Relaxed structures: Fm-3m KCl(100) on R-3m RbLaO2(0001)

6 cells of KCl(100) on 10 of RbLaO2(0001), with [03-1] along [5-1-40]; the film is strained by +3.3% and −0.6% in the plane and −0.1% along its normal. The learned potential PET-MAD placed the film on the substrate, for up to three pairs of terminations. DFT then relaxed up to 6 Å on each side of the interface, with the rest of the substrate held and the rest of the film rigid, and the same atoms of each slab alone.

The interface (36 Cl, 36 K, 30 La, 60 O and 30 Rb atoms), relaxed in r2SCAN+rVV10:
192
Lattice="-1.8612 -9.671 0 11.1671 -6.4473 0 0 0 51.2" pbc="T T F"
Rb 1.665 -9.785 6.853
Rb 9.11 -9.785 6.853
Rb -0.196 -6.561 6.853
Rb 7.249 -6.561 6.853
Rb 5.388 -3.338 6.853
O 3.605 -10.812 8.621
O 1.744 -7.588 8.621
O 9.189 -7.588 8.621
O -0.117 -4.365 8.621
O 7.327 -4.365 8.621
O 9.358 -13.938 8.813
O 0.052 -10.715 8.813
O 7.497 -10.715 8.813
O 5.636 -7.491 8.813
O 3.775 -4.267 8.813
La 7.443 -15.041 9.747
La 5.581 -11.818 9.747
La 3.72 -8.594 9.747
La 1.859 -5.37 9.747
La -0.002 -2.147 9.747
La 9.286 -11.828 9.98
La -0.02 -8.604 9.98
La 7.425 -8.604 9.98
La 5.564 -5.381 9.98
La 3.703 -2.157 9.98
O 7.378 -12.934 11.04
O 5.517 -9.71 11.04
O 3.656 -6.487 11.04
O 11.101 -6.487 11.04
O 1.795 -3.263 11.04
O 3.762 -12.87 11.122
O 1.901 -9.647 11.122
O 9.346 -9.647 11.122
O 0.04 -6.423 11.122
O 7.484 -6.423 11.122
Rb 9.306 -13.969 13.093
Rb 3.722 -10.745 13.093
Rb 7.445 -10.745 13.093
Rb 1.861 -7.522 13.093
Rb 5.583 -7.522 13.093
Rb 9.306 -7.522 13.093
Rb 0 -4.298 13.093
Rb 3.722 -4.298 13.093
Rb 7.445 -4.298 13.093
Rb 1.861 -1.075 13.093
O 5.583 -11.82 15.147
O 9.306 -11.82 15.147
O 0 -8.596 15.147
O 3.722 -8.596 15.147
O 7.445 -8.596 15.147
O 1.861 -5.373 15.147
O 5.583 -5.373 15.147
O 9.306 -5.373 15.147
O 0 -2.149 15.147
O 3.722 -2.149 15.147
La 7.445 -12.895 16.338
La 1.861 -9.671 16.338
La 5.583 -9.671 16.338
La 9.306 -9.671 16.338
La 0 -6.447 16.338
La 3.722 -6.447 16.338
La 7.445 -6.447 16.338
La 1.861 -3.224 16.338
La 5.584 -3.224 16.338
La 0 0 16.338
O 9.306 -13.969 17.53
O 3.722 -10.745 17.53
O 7.445 -10.745 17.53
O 1.861 -7.522 17.53
O 5.583 -7.522 17.53
O 9.306 -7.522 17.53
O 0 -4.298 17.53
O 3.722 -4.298 17.53
O 7.445 -4.298 17.53
O 1.861 -1.075 17.53
Rb 5.583 -11.82 19.583
Rb 9.306 -11.82 19.583
Rb 0 -8.596 19.583
Rb 3.722 -8.596 19.583
Rb 7.445 -8.596 19.583
Rb 1.861 -5.373 19.583
Rb 5.583 -5.373 19.583
Rb 9.306 -5.373 19.583
Rb 0 -2.149 19.583
Rb 3.722 -2.149 19.583
O 1.81 -9.699 21.596
O 9.247 -9.695 21.575
O -0.058 -6.479 21.59
O 7.388 -6.465 21.581
O 5.534 -3.248 21.595
O 7.506 -12.858 21.679
O -1.795 -9.62 21.679
O 5.64 -9.632 21.668
O 3.783 -6.405 21.672
O 1.929 -3.174 21.673
La 5.594 -13.96 22.705
La 3.731 -10.735 22.703
La 1.864 -7.509 22.706
La 9.313 -7.507 22.688
La 0.006 -4.287 22.691
La 7.434 -10.747 22.939
La 5.566 -7.525 22.933
La 3.705 -4.301 22.95
La 1.843 -1.076 22.95
La 9.292 -13.97 22.964
O 5.522 -11.852 23.908
O 3.657 -8.63 23.901
O 1.786 -5.402 23.882
O 9.227 -5.417 23.908
O -0.076 -2.181 23.872
O 1.978 -11.754 24.103
O 9.422 -11.729 24.087
O 0.113 -8.51 24.102
O 7.558 -8.522 24.075
O 5.696 -5.307 24.099
Rb 9.457 -9.527 25.747
Rb 3.914 -12.786 25.761
Rb 2.028 -9.587 25.753
Rb 7.574 -6.36 25.763
Rb 0.167 -6.313 25.784
K 6.328 -11.529 28.601
K 4.924 -7.31 28.577
Cl 7.849 -8.782 28.735
Cl 6.577 -4.609 28.727
Cl 9.12 -13.109 28.81
Cl 3.424 -10.073 28.772
K 9.471 -6.113 28.804
Cl 2.114 -5.748 28.798
K 3.629 -3.06 28.751
Cl 0.958 -1.378 28.846
K 0.598 -8.408 28.927
K -0.548 -4.016 28.962
Cl 6.247 -11.562 31.807
Cl 4.977 -7.273 31.8
K 6.54 -4.581 31.84
K 9.012 -13.158 31.909
K 3.462 -9.984 31.87
K 7.756 -8.85 31.858
Cl 0.646 -8.354 31.933
Cl 9.347 -6.181 31.88
K 2.212 -5.682 31.901
Cl -0.595 -4.035 31.949
Cl 3.736 -2.988 31.858
K 0.961 -1.362 31.93
Cl 9.022 -13.178 34.993
K 6.23 -11.566 34.993
Cl 3.438 -9.954 34.993
Cl 7.781 -8.88 34.993
K 0.646 -8.342 34.993
K 4.989 -7.268 34.993
K 9.332 -6.193 34.993
Cl 2.197 -5.656 34.993
Cl 6.54 -4.581 34.993
K -0.595 -4.044 34.993
K 3.748 -2.97 34.993
Cl 0.957 -1.358 34.993
K 9.022 -13.178 38.111
Cl 6.23 -11.566 38.111
K 3.438 -9.954 38.111
K 7.781 -8.88 38.111
Cl 0.646 -8.342 38.111
Cl 4.989 -7.268 38.111
Cl 9.332 -6.193 38.111
K 2.197 -5.656 38.111
K 6.54 -4.581 38.111
Cl -0.595 -4.044 38.111
Cl 3.748 -2.97 38.111
K 0.957 -1.358 38.111
Cl 9.016 -13.179 41.231
K 6.242 -11.56 41.232
Cl 3.433 -9.955 41.231
Cl 7.776 -8.881 41.231
K 0.658 -8.336 41.232
K 5.001 -7.261 41.232
K 9.344 -6.187 41.232
Cl 2.192 -5.657 41.231
Cl 6.535 -4.583 41.231
K -0.583 -4.038 41.232
K 3.76 -2.963 41.232
Cl 0.951 -1.359 41.231
K 9.023 -13.18 44.327
Cl 6.23 -11.571 44.346
K 3.439 -9.956 44.327
K 7.782 -8.882 44.327
Cl 0.646 -8.347 44.346
Cl 4.989 -7.272 44.346
Cl 9.332 -6.198 44.346
K 2.199 -5.658 44.327
K 6.541 -4.584 44.327
Cl -0.594 -4.049 44.346
Cl 3.748 -2.974 44.346
K 0.958 -1.36 44.327

The strained slab of Fm-3m KCl(100) alone (36 Cl and 36 K atoms), relaxed in r2SCAN+rVV10:
72
Lattice="-1.8612 -9.671 0 11.1671 -6.4473 0 0 0 28.8" pbc="T T F"
Cl 9.005 -13.153 6.612
K 6.22 -11.544 6.641
Cl 3.421 -9.935 6.611
Cl 7.763 -8.857 6.61
K 0.632 -8.321 6.636
K 4.972 -7.243 6.639
K 9.31 -6.171 6.636
Cl 2.181 -5.635 6.614
Cl 6.525 -4.56 6.615
K -0.611 -4.015 6.635
K 3.73 -2.947 6.639
Cl 0.942 -1.337 6.609
K 9.02 -13.172 9.721
Cl 6.22 -11.558 9.723
K 3.435 -9.947 9.716
K 7.777 -8.875 9.718
Cl 0.643 -8.333 9.723
Cl 4.983 -7.262 9.724
Cl 9.328 -6.188 9.719
K 2.196 -5.648 9.721
K 6.54 -4.577 9.72
Cl -0.599 -4.036 9.72
Cl 3.737 -2.962 9.724
K 0.966 -1.353 9.72
Cl 9.013 -13.166 12.838
K 6.222 -11.555 12.838
Cl 3.43 -9.943 12.838
Cl 7.773 -8.868 12.838
K 0.638 -8.331 12.838
K 4.981 -7.256 12.838
K 9.324 -6.182 12.838
Cl 2.189 -5.645 12.838
Cl 6.532 -4.57 12.838
K -0.603 -4.033 12.838
K 3.74 -2.958 12.838
Cl 0.948 -1.346 12.838
K 9.013 -13.166 15.956
Cl 6.222 -11.555 15.956
K 3.43 -9.943 15.956
K 7.773 -8.868 15.956
Cl 0.638 -8.331 15.956
Cl 4.981 -7.256 15.956
Cl 9.324 -6.182 15.956
K 2.189 -5.645 15.956
K 6.532 -4.57 15.956
Cl -0.603 -4.033 15.956
Cl 3.74 -2.958 15.956
K 0.948 -1.346 15.956
Cl 9.008 -13.168 19.075
K 6.234 -11.548 19.077
Cl 3.425 -9.944 19.075
Cl 7.767 -8.87 19.075
K 0.65 -8.325 19.077
K 4.993 -7.25 19.077
K 9.335 -6.176 19.077
Cl 2.184 -5.646 19.075
Cl 6.527 -4.571 19.075
K -0.591 -4.027 19.077
K 3.752 -2.952 19.077
Cl 0.943 -1.348 19.075
K 9.015 -13.169 22.171
Cl 6.222 -11.559 22.191
K 3.431 -9.945 22.171
K 7.774 -8.871 22.171
Cl 0.638 -8.335 22.191
Cl 4.981 -7.261 22.191
Cl 9.324 -6.186 22.191
K 2.19 -5.647 22.171
K 6.533 -4.572 22.171
Cl -0.603 -4.037 22.191
Cl 3.74 -2.963 22.191
K 0.95 -1.349 22.171
